Relaxed point defects in AgAlS2 (I-42d)

Each is one defect in a periodic cell, named by the atoms that it adds and removes. Nearby atoms may have rearranged, and its site needn't be the most stable one. Unless it was free, the lattice is the bulk crystal's, which may come from another functional.

Mg in place of one Al atom (Ag12Al11MgS24, charge +1), loosely relaxed in r2SCAN+rVV10:
48
Lattice="-8.5653 2.8551 -5.1428 -2.8551 8.5653 5.1428 2.8551 8.5653 -5.1428" pbc="T T T"
Ag -5.72 8.343 -8.055
S -4.208 9.955 -6.762
S -7.351 12.797 -6.605
S -7.121 7.005 -6.364
Mg -5.775 11.329 -5.743
Ag -2.787 8.377 -5.407
Al -0.066 11.393 -5.151
Ag -8.557 2.869 -5.133
Al -5.753 5.833 -5.008
S -1.336 9.918 -4.036
S -6.729 15.489 -4.005
S 1.133 7.161 -3.89
S -6.879 4.285 -3.841
S -4.483 7.281 -3.83
S -6.486 10.611 -3.487
S -4.974 12.166 -3.546
Al -5.692 2.745 -2.689
Al -0.077 8.646 -2.689
Ag -8.536 5.711 -2.599
Al -5.521 8.721 -2.463
Ag -2.71 11.361 -2.523
Al -5.813 14.117 -2.512
Al -0.022 14.241 -2.547
Ag -2.887 17.176 -2.501
Ag -2.911 5.775 -2.403
Ag -8.679 11.395 -2.279
S -7.108 7.482 -1.463
S -4.219 15.267 -1.464
S -4.361 3.966 -1.31
S -1.459 13.079 -1.279
S -1.427 1.7 -1.25
S -1.419 7.512 -1.249
S -10.028 9.644 -1.196
S -4.18 9.824 -1.081
S -7.23 13.152 -1.117
Ag -5.338 6.039 -0.426
Ag -0.369 5.555 -0.301
Al -8.486 8.514 -0.008
Al -2.87 14.253 0.015
Ag -0.125 11.45 0.075
Ag -5.64 11.57 0.095
Al -2.778 8.611 0.16
S -7.278 9.975 1.175
S -1.752 4.239 1.301
S -4.011 7.174 1.367
S -4.025 12.929 1.415
S -1.617 10.02 1.462
Al -2.842 11.474 2.665

Mg in place of one Al atom (Ag12Al11MgS24, charge +3), loosely relaxed in r2SCAN+rVV10:
48
Lattice="-8.5653 2.8551 -5.1428 -2.8551 8.5653 5.1428 2.8551 8.5653 -5.1428" pbc="T T T"
Ag -5.701 8.349 -7.805
S -4.189 10.018 -6.695
S -7.183 6.921 -6.366
S -7.431 12.251 -5.956
Al -5.707 5.661 -5.194
Mg -5.145 11.555 -5.209
Ag -2.734 8.768 -5.141
Al -0.034 11.392 -5.141
Ag -8.578 14.368 -5.049
S -7.342 10.702 -4.538
S -4.514 7.209 -4.033
S -6.832 4.179 -3.938
S -6.788 15.634 -3.89
S 1.217 7.124 -3.746
S -1.129 10.028 -3.703
S -4.188 13.047 -3.685
Ag -8.411 5.872 -3.153
Al -5.623 2.715 -2.695
Ag -3.102 5.666 -2.569
Al -0.13 8.42 -2.512
Ag -8.659 11.411 -2.505
Al -5.586 14.297 -2.5
Al -0.015 14.303 -2.532
Ag -2.908 17.128 -2.482
Ag -2.783 11.419 -2.419
Al -5.286 7.916 -2.109
S -7.258 7.269 -1.416
S -7.133 13.088 -1.378
S -1.452 1.669 -1.252
S -4.384 3.939 -1.261
S -1.659 7.314 -1.302
S -9.967 9.718 -1.258
S -4.313 9.715 -1.275
S -1.407 13.131 -1.193
S -4.286 15.528 -1.142
Ag -5.59 5.909 -0.113
Ag -5.655 11.521 -0.064
Ag -0.086 5.757 -0.025
Al -8.501 8.551 -0.017
Ag -0.056 17.097 -0.025
Al -2.862 8.628 0.093
Al -2.865 14.314 0.086
S -7.22 9.956 1.145
S -1.749 4.318 1.252
S -1.697 10.082 1.327
S -4.099 12.91 1.341
S -4.039 7.201 1.369
Al -2.932 11.468 2.615

Mg in place of one Al atom (Ag12Al11MgS24, charge +2, atomic moments summing to 0.8 μB), loosely relaxed in r2SCAN+rVV10:
48
Lattice="-8.5653 2.8551 -5.1428 -2.8551 8.5653 5.1428 2.8551 8.5653 -5.1428" pbc="T T T"
Ag -5.716 8.335 -7.824
S -4.192 10.018 -6.718
S -7.19 6.899 -6.372
S -7.387 12.238 -5.982
Al -5.692 5.672 -5.213
Mg -5.118 11.518 -5.183
Ag 2.81 8.554 -5.101
Ag -2.715 8.835 -5.114
Al -0.019 11.407 -5.128
Ag -8.552 14.347 -5.083
S -7.313 10.68 -4.538
S -4.529 7.247 -4.056
S -6.78 4.192 -3.918
S -6.773 15.64 -3.909
S 1.203 7.123 -3.748
S -1.106 10.059 -3.678
S -4.177 13.065 -3.714
Ag -8.495 5.739 -3.093
Al -5.599 2.701 -2.681
Ag -3.134 5.666 -2.599
Al -0.127 8.424 -2.513
Ag -8.644 11.393 -2.501
Al -5.576 14.309 -2.523
Al -0.024 14.306 -2.51
Ag -2.925 17.102 -2.458
Ag -2.823 11.412 -2.418
Al -5.332 7.954 -2.155
S -7.29 7.292 -1.458
S -7.136 13.105 -1.408
S -1.649 7.302 -1.319
S -4.334 9.708 -1.261
S -1.451 1.662 -1.245
S -4.374 3.949 -1.246
S -9.978 9.743 -1.245
S -1.416 13.134 -1.181
S -4.32 15.522 -1.112
Ag -5.608 5.951 -0.146
Ag -5.653 11.576 -0.073
Ag -0.075 5.722 -0.006
Al -8.504 8.571 -0.015
Al -2.863 8.607 0.073
Al -2.873 14.311 0.087
S -7.196 9.962 1.138
S -1.745 4.312 1.3
S -1.695 10.065 1.306
S -4.042 7.194 1.369
S -4.087 12.904 1.361
Al -2.924 11.443 2.61

Mg in place of one Al atom (Ag24Al23MgS48, charge -1), relaxed in r2SCAN+rVV10:
96
Lattice="-5.7102 5.7102 -10.2856 -8.5653 -8.5653 -5.1428 -8.5653 8.5653 5.1428" pbc="T T T"
S -12.564 -1.456 -14.158
Ag -14.255 -0.025 -12.904
S -12.782 -4.114 -11.67
S -18.572 1.664 -11.605
S -12.857 1.659 -11.588
Ag -11.423 -0.01 -10.274
Al -14.29 2.814 -10.286
Al -8.569 2.858 -10.279
Ag -11.446 5.602 -10.288
Ag -5.721 5.712 -10.268
S -18.751 4.277 -9.083
S -9.808 7.115 -9.069
S -9.757 -4.286 -8.984
S -15.455 1.405 -8.986
S -9.739 1.423 -9.001
S -13.13 4.235 -8.974
S -7.423 4.302 -9.005
S -15.466 7.127 -8.966
S -13.025 -1.354 -8.902
Ag -5.728 2.858 -7.766
Ag -11.429 -2.872 -7.683
Al -14.222 0.025 -7.682
Al -8.569 0.003 -7.701
Ag -17.149 2.83 -7.732
Ag -11.405 2.835 -7.688
Al -19.959 5.639 -7.747
Al -14.287 5.686 -7.698
Al -8.593 5.769 -7.731
Ag -11.429 8.547 -7.74
Ag -17.15 8.564 -7.683
S -7.217 6.973 -6.516
S -10.003 -6.886 -6.417
S -9.989 -1.159 -6.404
S -15.685 -1.146 -6.408
S -7.127 1.185 -6.446
S -15.729 4.521 -6.419
S -9.992 4.546 -6.438
S -18.572 6.861 -6.44
S -12.853 6.872 -6.426
S -15.707 10.245 -6.423
S -12.864 1.235 -6.344
Al -11.409 11.41 -5.163
Ag -8.568 -2.872 -5.142
Al -11.424 0.015 -5.126
Al -5.716 0.011 -5.141
Ag -8.575 2.842 -5.143
Ag -14.319 2.894 -5.075
Ag -2.885 2.858 -5.14
Al -17.156 5.704 -5.138
Al -11.407 5.71 -5.141
Mg -5.715 5.712 -5.142
Ag -14.298 8.55 -5.147
Ag -8.594 8.561 -5.147
S -10.27 -4.292 -3.887
S -12.601 -1.432 -3.862
S -6.892 -1.432 -3.866
S -15.974 7.132 -3.853
S -12.58 9.972 -3.888
S -15.977 1.421 -3.829
S -10.24 1.422 -3.832
S -4.559 1.419 -3.833
S -6.98 4.203 -3.777
S -12.581 4.297 -3.838
S -10.236 7.119 -3.832
Al -11.428 -2.872 -2.59
Al -5.725 -2.87 -2.581
Ag -14.282 -0.02 -2.58
Ag -8.56 -0.007 -2.557
Ag -2.855 0.004 -2.577
Al -5.787 2.827 -2.551
Al -17.148 2.859 -2.558
Al -11.412 2.86 -2.561
Ag -14.279 5.72 -2.574
Al -11.416 8.564 -2.578
Ag -8.541 5.718 -2.522
S -9.988 -1.715 -1.304
S -4.278 -1.704 -1.314
S -12.858 1.676 -1.309
S -15.698 4.026 -1.288
S -4.319 4.009 -1.301
S -12.855 7.403 -1.289
S -10.004 9.739 -1.275
S -7.155 1.627 -1.215
S -10.009 4.022 -1.246
Ag -11.374 0.029 -0.062
Al -14.274 2.84 -0.004
Al -8.581 2.836 0.022
Al -2.898 2.849 -0.014
Ag -11.437 5.732 0.002
Ag -5.715 5.701 -0.019
Al -8.568 8.568 0.001
S -13.102 4.275 1.277
S -7.401 4.282 1.287
S -9.741 7.138 1.289
Al -8.57 5.708 2.574
S -7.148 6.881 3.862

Mg in place of one Al atom (Ag24Al23MgS48, atomic moments summing to 0.8 μB), relaxed in r2SCAN+rVV10:
96
Lattice="-5.7102 5.7102 -10.2856 -8.5653 -8.5653 -5.1428 -8.5653 8.5653 5.1428" pbc="T T T"
S -12.57 -1.455 -14.157
Ag -14.265 -0.013 -12.923
S -12.783 -4.125 -11.681
S -18.571 1.659 -11.597
S -12.856 1.656 -11.6
Ag -11.439 -0.002 -10.283
Al -19.975 2.849 -10.304
Al -14.287 2.814 -10.289
Al -8.567 2.853 -10.287
Ag -11.456 5.603 -10.283
Ag -5.723 5.705 -10.273
S -18.746 4.276 -9.08
S -9.806 7.111 -9.073
S -9.76 -4.288 -8.983
S -15.454 1.392 -8.998
S -9.749 1.424 -9.007
S -13.124 4.225 -8.968
S -7.413 4.289 -8.998
S -15.461 7.124 -8.969
S -13.017 -1.36 -8.899
Ag -5.706 2.84 -7.773
Al -19.953 5.643 -7.753
Ag -11.419 -2.857 -7.677
Al -14.224 0.025 -7.68
Al -8.573 -0.001 -7.72
Ag -17.141 2.82 -7.743
Ag -11.389 2.85 -7.674
Al -14.285 5.681 -7.699
Al -8.589 5.764 -7.74
Ag -17.145 8.55 -7.68
Ag -11.425 8.547 -7.742
S -7.133 1.186 -6.452
S -7.209 6.983 -6.529
S -10.003 -6.898 -6.423
S -15.686 -1.155 -6.412
S -9.985 -1.169 -6.407
S -12.857 1.232 -6.353
S -15.731 4.514 -6.424
S -9.975 4.545 -6.424
S -18.581 6.863 -6.432
S -12.843 6.867 -6.43
S -15.704 10.236 -6.425
Ag -19.992 2.866 -5.161
Ag -14.285 8.539 -5.161
Ag -8.598 8.551 -5.156
Ag -8.568 -2.867 -5.134
Al -11.429 0.007 -5.127
Al -5.712 0.007 -5.146
Ag -8.565 2.83 -5.141
Ag -14.31 2.895 -5.083
Al -17.154 5.702 -5.142
Al -11.405 5.709 -5.136
Mg -5.712 5.71 -5.149
S -10.271 -4.292 -3.887
S -12.605 -1.438 -3.862
S -6.892 -1.431 -3.87
S -4.553 1.431 -3.854
S -15.967 7.128 -3.857
S -12.581 9.966 -3.887
S -15.967 1.422 -3.835
S -10.237 1.418 -3.843
S -6.987 4.203 -3.78
S -12.58 4.295 -3.84
S -10.231 7.122 -3.826
Al -11.429 -2.871 -2.582
Al -5.714 -2.87 -2.588
Ag -14.284 -0.019 -2.576
Ag -8.561 -0.007 -2.556
Ag -2.865 0.004 -2.591
Al -17.146 2.849 -2.559
Al -5.779 2.822 -2.553
Al -11.414 2.855 -2.567
Ag -14.279 5.708 -2.574
Al -11.416 8.562 -2.566
Ag -8.54 5.713 -2.518
S -9.983 -1.713 -1.306
S -4.277 -1.699 -1.313
S -12.855 1.672 -1.308
S -15.706 4.025 -1.283
S -9.999 4.016 -1.259
S -4.313 4.019 -1.306
S -12.855 7.393 -1.29
S -9.995 9.738 -1.274
S -7.149 1.623 -1.224
Ag -11.37 0.026 -0.061
Al -14.271 2.843 -0.007
Al -8.573 2.831 0.022
Al -2.893 2.841 -0.023
Ag -11.429 5.714 -0.005
Ag -5.718 5.702 -0.01
Al -8.565 8.563 0.008
S -13.093 4.27 1.278
S -7.395 4.279 1.286
S -9.743 7.132 1.285
Al -8.57 5.704 2.572
S -7.148 6.88 3.861
